Relaxed surfaces of CuGePSe (R3m)

Miller indices refer to the conventional cell with roughly a = 3.9 Å, c = 19.1 Å. A slab's termination, or an adsorbate's site, needn't be the most stable one. Unless it was free, the lattice is the bulk crystal's, which may come from another functional.

A (0001) slab (2 Cu, 2 Ge, 2 P and 2 Se atoms), relaxed in RPBE with the first 5 atoms held:
8
Lattice="3.9431 0 0 -1.9716 3.4148 0 0 0 24.8267" pbc="T T F"
P 0 0 5.788
Ge 1.972 1.138 6.758
Se 1.972 1.138 9.206
Cu 0 2.277 10.039
P 0 2.277 12.288
Ge 0 0 13.224
Se 0 0 15.738
Cu 1.972 1.138 15.902

A (0001) slab with O added as an adsorbate (6 Cu, 6 Ge, 1 O, 6 P and 6 Se atoms), relaxed in RPBE with the first 15 atoms held:
25
Lattice="0 6.8297 0 -5.9147 3.4148 0 0 0 24.8267" pbc="T T F"
Cu -1.972 1.138 6.401
Cu -3.943 4.553 6.401
Cu 0 4.553 6.401
Se 0 0 6.56
Se -1.972 3.415 6.56
Se -3.943 6.83 6.56
Ge 0 0 9.071
Ge -1.972 3.415 9.071
Ge -3.943 6.83 9.071
P -3.943 2.277 10.039
P 0 2.277 10.039
P -1.972 5.691 10.039
Cu -3.943 2.277 12.288
Cu 0 2.277 12.288
Cu -1.972 5.691 12.288
Se -1.971 1.139 13.098
Se -3.943 4.553 13.1
Se 0 4.553 13.098
Ge -2.045 1.187 15.547
Ge -3.859 4.602 15.549
Ge -5.909 7.88 15.547
P -5.909 3.418 16.435
P -1.966 3.418 16.535
P -3.938 6.833 16.535
O -5.913 3.416 17.943

A (0001) slab (6 Cu, 6 Ge, 6 P and 6 Se atoms), relaxed in RPBE with the first 15 atoms held:
24
Lattice="0 6.8297 0 -5.9147 3.4148 0 0 0 24.8267" pbc="T T F"
P 0 0 5.788
P -1.972 3.415 5.788
P -3.943 6.83 5.788
Ge -1.972 1.138 6.758
Ge -3.943 4.553 6.758
Ge 0 4.553 6.758
Se -1.972 1.138 9.206
Se -3.943 4.553 9.206
Se 0 4.553 9.206
Cu -3.943 2.277 10.039
Cu 0 2.277 10.039
Cu -1.972 5.691 10.039
P -3.943 2.277 12.288
P 0 2.277 12.288
P -1.972 5.691 12.288
Ge -1.972 3.416 13.154
Ge -3.945 6.83 13.154
Ge 0 0 13.564
Se -1.976 3.42 15.62
Se -3.95 6.831 15.62
Cu -1.801 1.04 16.055
Cu -4.123 4.454 16.056
Cu -0.004 4.758 16.056
Se -0.003 0.002 17.117

A (01-12) slab (3 Cu, 3 Ge, 3 P and 3 Se atoms), relaxed in RPBE with the first 6 atoms held:
12
Lattice="3.9431 0 0 0 6.8566 0 0 0 21.3849" pbc="T T F"
Ge 0 2.046 5.552
Cu 1.972 5.668 6.378
Se 0 4.356 6.582
P 1.972 1.027 6.663
Ge 1.972 1.163 9.041
Cu 0 4.607 9.047
P 0 6.77 9.787
Se 1.972 3.476 9.928
Ge 0 6.785 12.219
Cu 1.972 3.362 12.374
P 1.972 5.585 12.939
Se 0 2.164 13.188

A (01-12) slab with O added as an adsorbate (6 Cu, 6 Ge, 1 O, 6 P and 6 Se atoms), relaxed in RPBE with the first 12 atoms held:
25
Lattice="-7.8862 0 0 -3.9431 -6.8566 0 0 0 21.3849" pbc="T T F"
Ge -7.886 -4.81 5.552
Ge -3.943 -4.81 5.552
Cu -5.915 -1.188 6.378
Cu -1.972 -1.188 6.378
Se -7.886 -2.501 6.582
Se -3.943 -2.501 6.582
P -9.858 -5.83 6.663
P -5.915 -5.83 6.663
Ge -9.858 -5.694 9.041
Ge -5.915 -5.694 9.041
Cu -7.886 -2.249 9.047
Cu -3.943 -2.249 9.047
P -7.885 -0.085 9.797
P -3.945 -0.085 9.797
Se -5.915 -3.407 9.903
Se -1.972 -3.383 9.924
Ge -3.885 -0.046 12.225
Ge -0.061 -0.045 12.226
Cu -5.916 -3.641 12.345
Cu -9.86 -3.462 12.371
P -1.973 -1.253 12.935
P -5.916 -1.385 13.086
Se -7.901 -4.684 13.216
Se -3.931 -4.685 13.217
O -5.914 -1.236 14.589

A (01-12) slab with O added as an adsorbate (6 Cu, 6 Ge, 1 O, 6 P and 6 Se atoms), relaxed in RPBE with the first 12 atoms held:
25
Lattice="-7.8862 0 0 -3.9431 -6.8566 0 0 0 21.3849" pbc="T T F"
Ge -7.886 -4.81 5.552
Ge -3.943 -4.81 5.552
Cu -5.915 -1.188 6.378
Cu -1.972 -1.188 6.378
Se -7.886 -2.501 6.582
Se -3.943 -2.501 6.582
P -9.858 -5.83 6.663
P -5.915 -5.83 6.663
Ge -9.858 -5.694 9.041
Ge -5.915 -5.694 9.041
Cu -7.886 -2.249 9.047
Cu -3.943 -2.249 9.047
P -7.889 -0.095 9.819
P -3.947 -0.091 9.751
Se -1.978 -3.403 9.923
Se -5.91 -3.372 9.971
Ge -3.9 -0.139 12.144
Ge -0.371 -0.009 12.218
Cu -5.812 -3.897 12.338
Cu -9.848 -3.558 12.35
P -5.499 -1.746 13.035
P -2.101 -1.351 12.996
O -6.959 -1.16 13.038
Se -7.914 -4.815 13.198
Se -3.845 -4.847 13.364
